Relaxed crystal structures

AgZn5C3 (P6mm), relaxed in r2SCAN:
{"group": "P6mm", "cell": {"a": 4.281, "c": 16.524}, "sites": [["Ag", "1a", 0, 0, 0], ["Ag", "1a", 0, 0, 0.3312], ["Zn", "1a", 0, 0, 0.1617], ["Zn", "1a", 0, 0, 0.8413], ["Zn", "2b", "1/3", "2/3", 0.0708], ["Zn", "2b", "1/3", "2/3", 0.2391], ["Zn", "2b", "1/3", "2/3", 0.4064], ["Zn", "2b", "1/3", "2/3", 0.8707], ["C", "6d", 0.3333, 0, 0.6288]]}

AgZn5C3 (P3), relaxed in r2SCAN:
{"group": "P3", "cell": {"a": 4.867, "c": 47.007}, "sites": [["Ag", "1a", 0, 0, 0], ["Zn", "1b", "1/3", "2/3", -0.0012], ["Zn", "1c", "2/3", "1/3", -0.0012], ["Zn", "3d", 0.3502, 0, 0.0464], ["Ag", "1a", 0, 0, 0.0929], ["Zn", "1b", "1/3", "2/3", 0.0927], ["Zn", "1c", "2/3", "1/3", 0.0927], ["Zn", "3d", 0.3465, 0, 0.1388], ["Ag", "1a", 0, 0, 0.1851], ["Zn", "1b", "1/3", "2/3", 0.1844], ["Zn", "1c", "2/3", "1/3", 0.1844], ["Zn", "3d", 0.3505, 0, 0.2303], ["Ag", "1a", 0, 0, 0.276], ["Zn", "1b", "1/3", "2/3", 0.2759], ["Zn", "1c", "2/3", "1/3", 0.2759], ["Zn", "3d", 0.3494, 0, 0.3215], ["Ag", "1a", 0, 0, 0.3671], ["Zn", "1b", "1/3", "2/3", 0.3672], ["Zn", "1c", "2/3", "1/3", 0.3672], ["Zn", "3d", 0.3494, 0, 0.4128], ["Ag", "1a", 0, 0, 0.4581], ["Zn", "1b", "1/3", "2/3", 0.4585], ["Zn", "1c", "2/3", "1/3", 0.4585], ["Zn", "3d", 0.3475, 0, 0.5041], ["Ag", "1a", 0, 0, 0.5498], ["Zn", "1b", "1/3", "2/3", 0.55], ["Zn", "1c", "2/3", "1/3", 0.55], ["Zn", "3d", 0.347, 0, 0.596], ["Ag", "1a", 0, 0, 0.6422], ["Zn", "1b", "1/3", "2/3", 0.6422], ["Zn", "1c", "2/3", "1/3", 0.6422], ["Zn", "3d", 0.3452, 0, 0.6901], ["C", "1b", "1/3", "2/3", 0.7699], ["C", "3d", 0.8333, 0.6666, 0.7699], ["C", "1c", "2/3", "1/3", 0.7699], ["C", "3d", 0.1667, 0.3334, 0.7699], ["C", "1a", 0, 0, 0.8449], ["C", "3d", 0.5, 0, 0.8449], ["C", "1b", "1/3", "2/3", 0.8449], ["C", "3d", 0.8333, 0.6667, 0.8449], ["C", "1b", "1/3", "2/3", 0.9199], ["C", "3d", 0.8334, 0.6667, 0.9199], ["C", "1c", "2/3", "1/3", 0.9199], ["C", "3d", 0.1666, 0.3333, 0.9199]]}

AgZn5C3 (P3m1), relaxed in r2SCAN:
{"group": "P3m1", "cell": {"a": 3.502, "c": 10.656}, "sites": [["C", "1a", 0, 0, -0.005], ["C", "1c", "2/3", "1/3", 0.3942], ["C", "1b", "1/3", "2/3", 0.6994], ["Ag", "1a", 0, 0, 0.2232], ["Zn", "1a", 0, 0, 0.7349], ["Zn", "1c", "2/3", "1/3", 0.586], ["Zn", "1c", "2/3", "1/3", 0.0498], ["Zn", "1b", "1/3", "2/3", 0.8989], ["Zn", "1b", "1/3", "2/3", 0.3961]]}

AgZn5C3 (Pmc21), relaxed in r2SCAN:
{"group": "Pmc2_1", "cell": {"a": 4.273, "b": 45.372, "c": 4.902}, "sites": [["Zn", "2a", 0, 0.0155, 0.0096], ["Zn", "2b", 0.5, 0.0138, 0.3332], ["Ag", "2a", 0, 0.0457, 0.5098], ["Zn", "2b", 0.5, 0.0459, 0.8574], ["Zn", "2a", 0, 0.0762, 0.0096], ["Zn", "2b", 0.5, 0.0778, 0.3341], ["Zn", "2a", 0, 0.1071, 0.5094], ["Zn", "2b", 0.5, 0.1055, 0.8344], ["Ag", "2a", 0, 0.1376, 0.0088], ["Zn", "2b", 0.5, 0.1378, 0.3584], ["Zn", "2a", 0, 0.1683, 0.5085], ["Zn", "2b", 0.5, 0.1697, 0.8323], ["Zn", "2a", 0, 0.1989, 0.0094], ["Zn", "2b", 0.5, 0.1973, 0.332], ["Ag", "2a", 0, 0.2293, 0.5072], ["Zn", "2b", 0.5, 0.2292, 0.8531], ["Zn", "2a", 0, 0.2601, 0.006], ["Zn", "2b", 0.5, 0.2622, 0.3229], ["Zn", "2a", 0, 0.2899, 0.5], ["Zn", "2b", 0.5, 0.2882, 0.8168], ["Ag", "2a", 0, 0.3218, 0.012], ["Zn", "2b", 0.5, 0.3281, 0.3115], ["Zn", "2a", 0, 0.3481, 0.5233], ["Zn", "2b", 0.5, 0.3478, 0.7984], ["C", "4c", 0.3335, 0.5, 0.039], ["C", "4c", 0.1665, 0.5, 0.289], ["C", "4c", 0.3335, 0.4216, 0.2888], ["C", "4c", 0.3335, 0.4216, 0.7891], ["C", "4c", 0.1665, 0.4216, 0.039], ["C", "4c", 0.1665, 0.4216, 0.5388]]}

AgZn5C3 (P-1), relaxed in r2SCAN:
{"group": "P-1", "cell": {"a": 4.86, "b": 4.86, "c": 47.346, "alpha": 90.84, "beta": 88.32, "gamma": 120}, "sites": [["Ag", "2i", 0.1717, 0, 0.0241], ["Zn", "2i", 0.4944, 0.6619, 0.023], ["Zn", "2i", 0.8325, 0.3381, 0.023], ["Zn", "2i", 0.8016, 0, 0.0687], ["Zn", "2i", 0.1516, 0.6483, 0.0689], ["Zn", "2i", 0.5033, 0.3517, 0.0689], ["Ag", "2i", 0.1392, 0, 0.1142], ["Zn", "2i", 0.472, 0.6665, 0.1147], ["Zn", "2i", 0.8054, 0.3334, 0.1147], ["Zn", "2i", 0.7823, -0.0001, 0.1603], ["Zn", "2i", 0.1265, 0.6555, 0.1603], ["Zn", "2i", 0.4709, 0.3444, 0.1603], ["Ag", "2i", 0.1142, -0.0001, 0.2063], ["Zn", "2i", 0.4468, 0.6661, 0.2061], ["Zn", "2i", 0.7806, 0.3338, 0.2061], ["Zn", "2i", 0.7536, -0.0001, 0.2521], ["Zn", "2i", 0.1011, 0.6525, 0.2523], ["Zn", "2i", 0.4486, 0.3474, 0.2523], ["Ag", "2i", 0.0878, 0, 0.2985], ["Zn", "2i", 0.4221, 0.6673, 0.2983], ["Zn", "2i", 0.7547, 0.3326, 0.2983], ["Zn", "2i", 0.7285, 0.0002, 0.3461], ["Zn", "2i", 0.0742, 0.6537, 0.3462], ["Zn", "2i", 0.4206, 0.3459, 0.3462], ["C", "2i", 0.3333, 0.6667, 0.5], ["C", "2i", 0.8333, 0.6667, 0.5], ["C", "2i", 0.3333, 0.1667, 0.5], ["C", "2i", 0.8333, 0.1667, 0.5], ["C", "2i", 0.3557, 0.6668, 0.4255], ["C", "2i", 0.8557, 0.6668, 0.4255], ["C", "2i", 0.3557, 0.1667, 0.4255], ["C", "2i", 0.8557, 0.1667, 0.4255], ["C", "2i", 0.0224, 0.0001, 0.4255], ["C", "2i", 0.5223, 0.0001, 0.4255], ["C", "2i", 0.0224, 0.5001, 0.4255], ["C", "2i", 0.5224, 0.5001, 0.4255]]}

AgZn5C3 (P-3), relaxed in r2SCAN:
{"group": "P-3", "cell": {"a": 4.283, "c": 59.473}, "sites": [["Zn", "2d", "1/3", "2/3", 0.0078], ["Zn", "2c", 0, 0, 0.0218], ["Ag", "2d", "2/3", "1/3", 0.0383], ["Zn", "2d", "1/3", "2/3", 0.0548], ["Zn", "2c", 0, 0, 0.0671], ["Zn", "2d", "2/3", "1/3", 0.0837], ["Zn", "2d", "1/3", "2/3", 0.1001], ["Zn", "2c", 0, 0, 0.1118], ["Ag", "2d", "2/3", "1/3", 0.1292], ["Zn", "2d", "1/3", "2/3", 0.1464], ["Zn", "2c", 0, 0, 0.1582], ["Zn", "2d", "2/3", "1/3", 0.1746], ["Zn", "2d", "1/3", "2/3", 0.1917], ["Zn", "2c", 0, 0, 0.2033], ["Ag", "2d", "2/3", "1/3", 0.22], ["Zn", "2d", "1/3", "2/3", 0.2384], ["Zn", "2c", 0, 0, 0.2501], ["Zn", "2d", "2/3", "1/3", 0.2657], ["Zn", "2d", "1/3", "2/3", 0.2842], ["Zn", "2c", 0, 0, 0.2964], ["Ag", "2d", "2/3", "1/3", 0.3102], ["Zn", "2d", "1/3", "2/3", 0.3505], ["Zn", "2c", 0, 0, 0.3422], ["Zn", "2d", "2/3", "1/3", 0.3542], ["C", "2c", 0, 0, 0.411], ["C", "2d", "1/3", "2/3", 0.411], ["C", "2d", "2/3", "1/3", 0.4109], ["C", "6g", 0.6668, -0.0001, 0.411], ["C", "2c", 0, 0, 0.4704], ["C", "2d", "1/3", "2/3", 0.4704], ["C", "2d", "2/3", "1/3", 0.4704], ["C", "6g", 0.3333, 0, 0.4704]]}

AgZn5C3 (Pmc21), no spin, relaxed in r2SCAN:
{"group": "Pmc2_1", "cell": {"a": 4.277, "b": 45.407, "c": 4.92}, "sites": [["Zn", "2a", 0, 0.0154, 0.0401], ["Zn", "2b", 0.5, 0.0138, 0.3632], ["Ag", "2a", 0, 0.0458, 0.5397], ["Zn", "2b", 0.5, 0.0458, 0.8873], ["Zn", "2a", 0, 0.0763, 0.04], ["Zn", "2b", 0.5, 0.0779, 0.3646], ["Zn", "2a", 0, 0.107, 0.5415], ["Zn", "2b", 0.5, 0.1054, 0.8654], ["Ag", "2a", 0, 0.1375, 0.0422], ["Zn", "2b", 0.5, 0.1376, 0.3905], ["Zn", "2a", 0, 0.1678, 0.5428], ["Zn", "2b", 0.5, 0.1692, 0.8664], ["Zn", "2a", 0, 0.1987, 0.0469], ["Zn", "2b", 0.5, 0.1978, 0.3696], ["Ag", "2a", 0, 0.229, 0.5501], ["Zn", "2b", 0.5, 0.2284, 0.8885], ["Zn", "2a", 0, 0.2601, 0.0502], ["Zn", "2b", 0.5, 0.2621, 0.3511], ["Zn", "2a", 0, 0.2891, 0.52], ["Ag", "2b", 0.5, 0.2872, 0.8512], ["Zn", "2a", 0, 0.3385, -0.2142], ["Zn", "2b", 0.5, 0.3455, 0.0277], ["Zn", "2a", 0, 0.3441, 0.2804], ["Zn", "2b", 0.5, 0.3338, 0.5217], ["C", "4c", 0.1666, 0.5, 0.0323], ["C", "4c", 0.3334, 0.5, 0.2823], ["C", "4c", 0.1666, 0.4215, 0.282], ["C", "4c", 0.1666, 0.4216, 0.7818], ["C", "4c", 0.3334, 0.4215, 0.0318], ["C", "4c", 0.3335, 0.4216, 0.5319]]}

AgZn5C3 (Pc), relaxed in r2SCAN:
{"group": "Pc", "cell": {"a": 4.284, "b": 45.345, "c": 4.917, "beta": 89.97}, "sites": [["Zn", "2a", 0.01, 0.0154, 0.0569], ["Zn", "2a", 0.5101, 0.0138, 0.38], ["Ag", "2a", 0.0101, 0.0458, 0.5566], ["Zn", "2a", 0.51, 0.0459, 0.904], ["Zn", "2a", 0.0101, 0.0764, 0.0569], ["Zn", "2a", 0.5101, 0.0779, 0.3816], ["Zn", "2a", 0.0101, 0.1071, 0.5581], ["Zn", "2a", 0.5101, 0.1055, 0.8823], ["Ag", "2a", 0.01, 0.1376, 0.0587], ["Zn", "2a", 0.51, 0.1377, 0.407], ["Zn", "2a", 0.0095, 0.1679, 0.5591], ["Zn", "2a", 0.5097, 0.1694, 0.8826], ["Zn", "2a", 0.0085, 0.199, 0.0623], ["Zn", "2a", 0.5084, 0.1979, 0.385], ["Ag", "2a", 0.0072, 0.2291, 0.5654], ["Zn", "2a", 0.507, 0.2288, 0.9032], ["Zn", "2a", 0.0015, 0.2605, 0.0661], ["Zn", "2a", 0.5026, 0.2625, 0.3659], ["Zn", "2a", 0, 0.289, 0.5401], ["Ag", "2a", 0.4964, 0.2878, 0.8644], ["Zn", "2a", 0.1351, 0.3394, 0.8008], ["Zn", "2a", 0.6395, 0.3449, 0.0479], ["Zn", "2a", 0.139, 0.343, 0.2973], ["Zn", "2a", 0.6336, 0.3363, 0.5452], ["C", "2a", 0.3047, 0.5, 0.0475], ["C", "2a", 0.6378, 0.5, 0.0475], ["C", "2a", 0.1378, 0.5, 0.2975], ["C", "2a", 0.8047, 0.5, 0.2975], ["C", "2a", 0.6367, 0.4221, 0.0473], ["C", "2a", 0.6366, 0.4221, 0.5473], ["C", "2a", -0.0301, 0.4221, 0.0472], ["C", "2a", -0.0303, 0.4221, 0.5474], ["C", "2a", 0.4698, 0.4221, 0.2974], ["C", "2a", 0.4697, 0.4221, 0.7972], ["C", "2a", 0.1366, 0.4221, 0.2973], ["C", "2a", 0.1366, 0.4222, 0.7973]]}

AgZn5C3 (P1), relaxed in r2SCAN:
{"group": "P1", "cell": {"a": 4.897, "b": 4.898, "c": 46.601, "alpha": 89.04, "beta": 92.89, "gamma": 119.81}, "sites": [["Ag", "1a", 0, 0, 0], ["Zn", "1a", 0.3328, 0.6656, -0.0005], ["Zn", "1a", 0.6631, 0.333, -0.0004], ["Zn", "1a", 0.3795, 0.0049, 0.0463], ["Zn", "1a", 0.0229, 0.3617, 0.0459], ["Zn", "1a", 0.6675, 0.649, 0.0457], ["Ag", "1a", 0.0396, 0.0092, 0.0907], ["Zn", "1a", 0.3794, 0.672, 0.0925], ["Zn", "1a", 0.7165, 0.3471, 0.0926], ["Ag", "1a", 0.4181, 0.0145, 0.1405], ["Zn", "1a", 0.0795, 0.3509, 0.1385], ["Zn", "1a", 0.7425, 0.6778, 0.1385], ["Zn", "1a", 0.078, 0.0189, 0.1852], ["Zn", "1a", 0.4363, 0.6576, 0.185], ["Zn", "1a", 0.7974, 0.3803, 0.185], ["Ag", "1a", 0.4676, 0.0238, 0.2297], ["Zn", "1a", 0.1301, 0.3616, 0.2315], ["Zn", "1a", 0.7926, 0.6867, 0.2316], ["Ag", "1a", 0.1414, 0.029, 0.2794], ["Zn", "1a", 0.48, 0.6904, 0.2776], ["Zn", "1a", 0.8185, 0.3673, 0.2775], ["Zn", "1a", 0.5316, 0.0342, 0.3237], ["Zn", "1a", 0.1746, 0.3944, 0.3242], ["Zn", "1a", 0.8146, 0.6734, 0.3243], ["Ag", "1a", 0.1932, 0.0381, 0.369], ["Zn", "1a", 0.5318, 0.7017, 0.3706], ["Zn", "1a", 0.8695, 0.3758, 0.3705], ["Ag", "1a", 0.5756, 0.0438, 0.4179], ["Zn", "1a", 0.2335, 0.3819, 0.4172], ["Zn", "1a", 0.8968, 0.7041, 0.4171], ["Zn", "1a", 0.2508, 0.0487, 0.4632], ["Zn", "1a", 0.591, 0.7068, 0.4637], ["Zn", "1a", 0.93, 0.3863, 0.4643], ["Ag", "1a", 0.618, 0.0525, 0.5138], ["Zn", "1a", 0.2821, 0.3885, 0.5088], ["Zn", "1a", 0.9533, 0.7202, 0.5085], ["Zn", "1a", 0.1522, 0.057, 0.556], ["Zn", "1a", 0.6633, 0.0608, 0.5781], ["Zn", "1a", 0.1617, 0.5599, 0.5766], ["Zn", "1a", 0.6497, 0.5591, 0.5562], ["Zn", "1a", 0.4405, 0.8139, 0.6281], ["Zn", "1a", 0.9454, 0.8161, 0.6378], ["Zn", "1a", 0.4466, 0.315, 0.6379], ["Zn", "1a", 0.9413, 0.315, 0.6281], ["Zn", "1a", 0.9606, -0.0083, 0.9366], ["Zn", "1a", 0.4676, -0.0065, 0.9501], ["Zn", "1a", 0.968, 0.493, 0.95], ["Zn", "1a", 0.4646, 0.4927, 0.9433], ["C", "1a", 0.5053, 0.8014, 0.7126], ["C", "1a", 1.0053, 0.8014, 0.7126], ["C", "1a", 0.5053, 0.3014, 0.7126], ["C", "1a", 1.0053, 0.3014, 0.7126], ["C", "1a", 0.8386, 0.4681, 0.7126], ["C", "1a", 0.3385, 0.4682, 0.7126], ["C", "1a", 0.8385, 0.9682, 0.7126], ["C", "1a", 0.3386, 0.9681, 0.7126], ["C", "1a", 0.2109, 0.6443, 0.7886], ["C", "1a", 0.7109, 0.6443, 0.7886], ["C", "1a", 0.2109, 0.1443, 0.7886], ["C", "1a", 0.7109, 0.1443, 0.7886], ["C", "1a", 0.0442, -0.1889, 0.7886], ["C", "1a", 0.5442, -0.1889, 0.7886], ["C", "1a", 0.0442, 0.3111, 0.7886], ["C", "1a", 0.5442, 0.3111, 0.7886], ["C", "1a", 0.4174, 0.4875, 0.8645], ["C", "1a", 0.9174, 0.4875, 0.8645], ["C", "1a", 0.4174, -0.0125, 0.8645], ["C", "1a", 0.9174, -0.0125, 0.8646], ["C", "1a", 0.5842, 0.3207, 0.8645], ["C", "1a", 0.0842, 0.3209, 0.8645], ["C", "1a", 0.584, 0.8207, 0.8645], ["C", "1a", 0.0842, 0.8207, 0.8646]]}

AgZn5C3 (P-1), relaxed in r2SCAN:
{"group": "P-1", "cell": {"a": 4.302, "b": 4.312, "c": 30.542, "alpha": 91.25, "beta": 94.97, "gamma": 119.9}, "sites": [["Ag", "2i", 0.0475, 0.0381, 0.0464], ["Ag", "2i", 0.4387, 0.7445, 0.1079], ["Zn", "2i", 0.1311, 0.0894, 0.1387], ["Zn", "2i", -0.072, 0.1599, 0.7643], ["Zn", "2i", 0.1683, 0.2204, 0.3169], ["Zn", "2i", 0.1643, 0.4421, 0.6796], ["Zn", "2i", 0.3839, 0.4927, 0.2144], ["Zn", "2i", 0.1816, 0.5658, 0.839], ["Zn", "2i", 0.2586, 0.6108, 0.9242], ["Zn", "2i", 0.3472, 0.6783, 0.0135], ["Zn", "2i", 0.2604, 0.8304, 0.7578], ["Zn", "2i", 0.5036, 0.89, 0.3238], ["C", "2i", 0.2791, 0.2974, 0.4416], ["C", "2i", 0.2791, 0.6306, 0.4416], ["C", "2i", 0.0541, 0.0359, 0.5584], ["C", "2i", 0.0543, 0.3693, 0.5584], ["C", "2i", 0.6125, 0.2974, 0.4416], ["C", "2i", 0.6124, 0.964, 0.4416]]}
